Relaxed structures: Pm-3n Mo3Ga(110) on P-6m2 WN(0001)

2 cells of Mo3Ga(110) on 10 of WN(0001), with [001] along [1-100]; the film is strained by +1.9% and −0.2% in the plane and −0.7% along its normal. The learned potential PET-MAD placed the film on the substrate, for up to three pairs of terminations. DFT then relaxed up to 6 Å on each side of the interface, with the rest of the substrate held and the rest of the film rigid, and the same atoms of each slab alone.

The interface (16 Ga, 48 Mo, 40 N and 40 W atoms), relaxed in r2SCAN+rVV10:
144
Lattice="0 4.9275 0 -14.2244 0 0 0 0 38.4" pbc="T T F"
N -14.218 1.647 6.912
N -11.373 1.647 6.912
N -8.528 1.647 6.912
N -5.683 1.647 6.912
N -2.838 1.647 6.912
N -12.796 4.111 6.912
N -9.951 4.111 6.912
N -7.106 4.111 6.912
N -4.261 4.111 6.912
N -1.416 4.111 6.912
W -14.219 0.004 8.041
W -11.374 0.004 8.041
W -8.529 0.004 8.041
W -5.684 0.004 8.041
W -2.84 0.004 8.041
W -12.797 2.468 8.041
W -9.952 2.468 8.041
W -7.107 2.468 8.041
W -4.262 2.468 8.041
W -1.417 2.468 8.041
N -14.222 1.645 9.579
N -11.377 1.645 9.579
N -8.532 1.645 9.579
N -5.687 1.645 9.579
N -2.842 1.645 9.579
N -12.799 4.109 9.579
N -9.955 4.109 9.579
N -7.11 4.109 9.579
N -4.265 4.109 9.579
N -1.42 4.109 9.579
W -11.378 0.002 10.949
W -8.533 0.002 10.949
W -5.688 0.002 10.949
W -2.843 0.002 10.949
W 0.001 0.002 10.949
W -12.801 2.466 10.949
W -9.956 2.466 10.949
W -7.111 2.466 10.949
W -4.266 2.466 10.949
W -1.421 2.466 10.949
N -11.386 1.647 12.334
N -9.947 4.111 12.334
N -8.509 1.644 12.353
N -5.661 1.638 12.419
N -2.849 1.629 12.416
N -0.028 1.643 12.38
N -12.825 4.107 12.354
N -7.081 4.106 12.38
N -4.261 4.093 12.416
N -1.448 4.102 12.419
W -11.39 0.011 13.709
W -9.944 2.474 13.709
W -8.521 0.011 13.807
W -12.812 2.475 13.808
W -7.092 2.463 13.818
W -0.017 4.927 13.819
W -2.856 0.001 13.945
W -4.253 2.465 13.944
W -1.435 2.458 13.855
W -5.674 4.922 13.854
N -11.376 1.659 14.985
N -9.957 4.122 14.985
N -14.182 1.618 15.117
N -2.793 1.645 15.142
N -8.566 1.667 15.052
N -12.766 4.131 15.052
N -7.151 4.082 15.117
N -4.318 4.109 15.143
N -5.742 1.648 15.279
N -1.367 4.112 15.279
W -11.277 0.109 16.472
W -10.053 2.573 16.472
W -13.893 0.055 16.772
W -6.166 0.065 16.813
W -7.437 2.518 16.772
W -0.937 2.53 16.815
W -2.13 0.013 17.575
W -4.975 2.476 17.575
W -12.5 2.426 17.726
W -8.829 4.889 17.725
Mo -2.584 2.439 18.737
Mo -4.52 4.902 18.736
Mo -9.549 2.351 18.869
Mo -11.779 4.814 18.869
Mo -7.012 1.189 19.492
Mo -0.109 1.164 19.489
Mo -6.995 3.627 19.488
Mo -0.093 3.653 19.493
Mo -11.582 2.345 20.406
Mo -4.421 2.401 20.438
Mo -9.746 4.809 20.406
Mo -2.683 4.865 20.438
Ga -1.784 2.402 21.339
Ga -5.32 4.866 21.339
Ga -8.825 2.377 21.36
Ga -12.503 4.84 21.36
Mo -13.367 2.39 22.147
Mo -7.961 4.854 22.147
Mo -6.208 2.401 22.162
Mo -0.897 4.864 22.163
Mo -10.668 1.153 23.021
Mo -3.553 1.167 23.043
Mo -10.66 3.617 23.021
Mo -3.551 3.631 23.042
Mo -7.986 2.392 23.907
Mo -0.877 2.394 23.901
Mo -13.342 4.856 23.907
Mo -6.227 4.858 23.901
Ga -12.442 2.394 24.76
Ga -5.33 2.394 24.76
Ga -8.886 4.855 24.762
Ga -1.774 4.855 24.762
Mo -9.779 2.393 25.623
Mo -2.667 2.393 25.623
Mo -11.551 4.858 25.624
Mo -4.439 4.858 25.624
Mo -14.22 1.161 26.493
Mo -7.108 1.161 26.493
Mo -14.218 3.624 26.493
Mo -7.106 3.624 26.493
Mo -11.54 2.394 27.36
Mo -4.428 2.394 27.36
Mo -9.789 4.86 27.361
Mo -2.677 4.86 27.361
Ga -8.888 2.395 28.203
Ga -1.776 2.395 28.203
Ga -12.438 4.858 28.203
Ga -5.326 4.858 28.203
Mo -13.404 2.394 29.078
Mo -6.292 2.394 29.078
Mo -7.924 4.858 29.076
Mo -0.811 4.858 29.076
Mo -10.663 1.159 29.893
Mo -3.551 1.159 29.893
Mo -10.665 3.624 29.893
Mo -3.553 3.624 29.893
Mo -8.075 2.389 30.773
Mo -0.963 2.389 30.773
Mo -13.249 4.858 30.772
Mo -6.137 4.858 30.772
Ga -12.479 2.392 31.565
Ga -5.367 2.392 31.565
Ga -8.845 4.851 31.564
Ga -1.733 4.851 31.564

The strained slab of Pm-3n Mo3Ga(110) alone (16 Ga and 48 Mo atoms), relaxed in r2SCAN+rVV10:
64
Lattice="0 4.9275 0 -14.2244 0 0 0 0 25.92" pbc="T T F"
Mo -11.717 0.033 6.581
Mo -4.604 0.033 6.581
Mo -9.6 2.502 6.581
Mo -2.488 2.507 6.581
Mo -14.203 1.325 7.473
Mo -7.09 1.325 7.473
Mo -7.116 3.788 7.473
Mo -0.004 3.789 7.473
Mo -9.805 0.11 8.026
Mo -2.692 0.11 8.026
Mo -11.513 2.574 8.026
Mo -4.401 2.575 8.027
Ga -12.412 0.103 9.114
Ga -5.299 0.103 9.114
Ga -8.907 2.566 9.114
Ga -1.795 2.567 9.114
Mo -8.023 0.1 9.897
Mo -0.91 0.101 9.897
Mo -13.296 2.564 9.897
Mo -6.183 2.564 9.897
Mo -10.66 1.332 10.794
Mo -3.548 1.332 10.794
Mo -10.658 3.796 10.794
Mo -3.546 3.796 10.794
Mo -13.353 0.103 11.646
Mo -6.241 0.103 11.646
Mo -7.965 2.566 11.646
Mo -0.853 2.566 11.646
Ga -8.881 0.102 12.504
Ga -1.769 0.102 12.504
Ga -12.437 2.569 12.503
Ga -5.324 2.569 12.503
Mo -11.546 0.105 13.366
Mo -4.434 0.105 13.366
Mo -9.774 2.567 13.366
Mo -2.662 2.567 13.366
Mo -14.216 1.336 14.236
Mo -7.103 1.336 14.236
Mo -14.213 3.799 14.236
Mo -7.101 3.799 14.236
Mo -9.784 0.107 15.103
Mo -2.672 0.107 15.103
Mo -11.535 2.568 15.103
Mo -4.423 2.568 15.103
Ga -12.433 0.105 15.945
Ga -5.321 0.105 15.945
Ga -8.883 2.57 15.945
Ga -1.771 2.57 15.945
Mo -7.919 0.105 16.819
Mo -0.806 0.105 16.819
Mo -13.399 2.568 16.82
Mo -6.287 2.568 16.82
Mo -10.658 1.334 17.636
Mo -3.546 1.334 17.636
Mo -10.66 3.799 17.636
Mo -3.548 3.799 17.636
Mo -13.244 0.105 18.515
Mo -6.132 0.105 18.515
Mo -8.07 2.564 18.515
Mo -0.958 2.564 18.515
Ga -8.84 0.099 19.307
Ga -1.728 0.099 19.307
Ga -12.474 2.566 19.308
Ga -5.362 2.566 19.308

The interface (16 Ga, 48 Mo, 40 N and 40 W atoms), relaxed in r2SCAN+rVV10:
144
Lattice="0 4.9275 0 -14.2244 0 0 0 0 38.4" pbc="T T F"
N -14.218 1.647 6.681
N -11.373 1.647 6.681
N -8.528 1.647 6.681
N -5.683 1.647 6.681
N -2.838 1.647 6.681
N -12.796 4.111 6.681
N -9.951 4.111 6.681
N -7.106 4.111 6.681
N -4.261 4.111 6.681
N -1.416 4.111 6.681
W -14.219 0.004 7.81
W -11.374 0.004 7.81
W -8.529 0.004 7.81
W -5.684 0.004 7.81
W -2.84 0.004 7.81
W -12.797 2.468 7.81
W -9.952 2.468 7.81
W -7.107 2.468 7.81
W -4.262 2.468 7.81
W -1.417 2.468 7.81
N -14.222 1.645 9.348
N -11.377 1.645 9.348
N -8.532 1.645 9.348
N -5.687 1.645 9.348
N -2.842 1.645 9.348
N -12.799 4.109 9.348
N -9.955 4.109 9.348
N -7.11 4.109 9.348
N -4.265 4.109 9.348
N -1.42 4.109 9.348
W -11.378 0.002 10.718
W -8.533 0.002 10.718
W -5.688 0.002 10.718
W -2.843 0.002 10.718
W 0.001 0.002 10.718
W -12.801 2.466 10.718
W -9.956 2.466 10.718
W -7.111 2.466 10.718
W -4.266 2.466 10.718
W -1.421 2.466 10.718
N -11.38 1.639 12.149
N -8.527 1.645 12.145
N -2.841 1.64 12.139
N -0.002 1.645 12.136
N -9.959 4.106 12.129
N -7.105 4.113 12.14
N -5.687 1.639 12.15
N -12.808 4.105 12.152
N -4.262 4.101 12.155
N -1.419 4.103 12.152
W -14.219 0.02 13.612
W -8.517 0.016 13.634
W -2.835 0.005 13.572
W -12.807 2.459 13.582
W -9.943 2.48 13.557
W -7.109 2.489 13.586
W -4.268 2.45 13.571
W -11.392 4.924 13.558
W -5.683 4.923 13.588
W -1.408 2.455 13.659
N -14.19 1.639 14.924
N -2.856 1.629 14.906
N -11.366 1.652 14.947
N -8.514 1.689 14.897
N -9.967 4.116 14.862
N -7.09 4.122 14.908
N -1.409 4.124 14.926
N -5.727 1.65 14.996
N -12.843 4.085 15.007
N -4.264 4.119 14.977
W -11.369 4.87 16.332
W -9.888 2.525 16.384
W -4.298 2.509 16.369
W -2.764 4.881 16.405
W -5.778 0.016 16.473
W -12.79 2.384 16.471
W -7.256 2.515 16.551
W -0.051 4.726 16.626
W -1.424 2.447 17.436
W -8.567 4.849 17.437
Ga -3.636 1.204 18.406
Ga -10.773 1.288 18.377
Mo -6.295 1.278 18.727
Mo -4.313 3.677 18.722
Mo -13.47 1.312 18.761
Mo -11.505 3.747 18.754
Mo -8.685 2.568 19.306
Mo -1.615 4.839 19.386
Mo -8.849 0.038 19.866
Mo -1.746 2.445 19.884
Mo -13.303 3.682 20.492
Mo -6.179 3.751 20.476
Mo -11.627 1.198 20.695
Mo -4.504 1.304 20.71
Ga -14.22 1.193 21.436
Ga -7.108 1.31 21.417
Ga -10.657 3.652 21.402
Ga -3.559 3.772 21.408
Mo -9.762 1.24 22.32
Mo -2.649 1.248 22.326
Mo -7.976 3.722 22.284
Mo -0.876 3.701 22.291
Mo -12.437 0.007 23.152
Mo -5.342 0.016 23.162
Mo -12.447 2.481 23.159
Mo -5.325 2.49 23.153
Mo -7.988 1.251 24.027
Mo -0.876 1.251 24.027
Mo -9.755 3.708 24.028
Mo -2.643 3.708 24.028
Ga -10.649 1.246 24.891
Ga -3.537 1.246 24.891
Ga -14.205 3.713 24.889
Ga -7.093 3.713 24.889
Mo -13.314 1.249 25.753
Mo -6.202 1.249 25.753
Mo -11.542 3.711 25.752
Mo -4.43 3.711 25.752
Mo -8.881 0.018 26.608
Mo -1.769 0.018 26.608
Mo -8.883 2.477 26.608
Mo -1.77 2.477 26.608
Mo -11.535 1.251 27.501
Mo -4.423 1.251 27.501
Mo -13.298 3.712 27.47
Mo -6.186 3.712 27.47
Ga -7.113 1.248 28.293
Ga -0.001 1.248 28.293
Ga -10.656 3.715 28.32
Ga -3.544 3.715 28.32
Mo -8.056 3.711 29.208
Mo -0.944 3.711 29.208
Mo -9.72 1.248 29.346
Mo -2.608 1.248 29.346
Mo -12.473 2.501 29.965
Mo -5.361 2.501 29.965
Mo -12.478 4.922 29.967
Mo -5.366 4.922 29.967
Mo -9.779 3.701 30.827
Mo -2.666 3.701 30.827
Mo -7.809 1.239 30.851
Mo -0.697 1.239 30.851
Ga -7.131 3.702 31.728
Ga -0.018 3.702 31.728

The strained slab of Pm-3n Mo3Ga(110) alone (16 Ga and 48 Mo atoms), relaxed in r2SCAN+rVV10:
64
Lattice="0 4.9275 0 -14.2244 0 0 0 0 26.88" pbc="T T F"
Ga -10.719 1.254 6.627
Ga -3.607 1.254 6.627
Mo -11.396 3.717 7.446
Mo -4.284 3.718 7.446
Mo -13.344 1.245 7.47
Mo -6.232 1.246 7.47
Mo -8.957 0.048 8.354
Mo -1.845 0.048 8.354
Mo -8.957 2.459 8.354
Mo -1.845 2.459 8.355
Mo -13.33 3.719 8.953
Mo -6.218 3.718 8.953
Mo -11.642 1.253 9.136
Mo -4.53 1.252 9.136
Ga -7.125 1.253 10.003
Ga -0.013 1.254 10.003
Ga -10.714 3.716 10.025
Ga -3.602 3.717 10.025
Mo -7.993 3.716 10.831
Mo -0.881 3.717 10.831
Mo -9.785 1.253 10.863
Mo -2.673 1.253 10.862
Mo -12.457 0.022 11.722
Mo -5.344 0.022 11.723
Mo -12.455 2.484 11.724
Mo -5.343 2.484 11.724
Mo -8.008 1.256 12.577
Mo -0.896 1.256 12.577
Mo -9.775 3.714 12.578
Mo -2.663 3.714 12.578
Ga -10.669 1.251 13.441
Ga -3.557 1.251 13.441
Ga -7.113 3.718 13.439
Ga 0 3.718 13.439
Mo -13.334 1.254 14.303
Mo -6.222 1.254 14.303
Mo -11.562 3.716 14.302
Mo -4.45 3.716 14.302
Mo -8.901 0.023 15.158
Mo -1.789 0.023 15.158
Mo -8.903 2.482 15.158
Mo -1.79 2.482 15.158
Mo -13.318 3.717 16.02
Mo -6.206 3.717 16.02
Mo -11.555 1.256 16.051
Mo -4.443 1.256 16.051
Ga -7.133 1.254 16.843
Ga -0.021 1.254 16.843
Ga -10.676 3.72 16.869
Ga -3.564 3.72 16.869
Mo -8.076 3.716 17.758
Mo -0.964 3.716 17.758
Mo -9.74 1.254 17.896
Mo -2.628 1.254 17.896
Mo -12.498 0 18.517
Mo -5.386 0 18.517
Mo -12.493 2.506 18.515
Mo -5.381 2.506 18.515
Mo -7.829 1.244 19.401
Mo -0.717 1.244 19.401
Mo -9.799 3.706 19.377
Mo -2.686 3.706 19.377
Ga -7.151 3.707 20.278
Ga -0.038 3.707 20.278
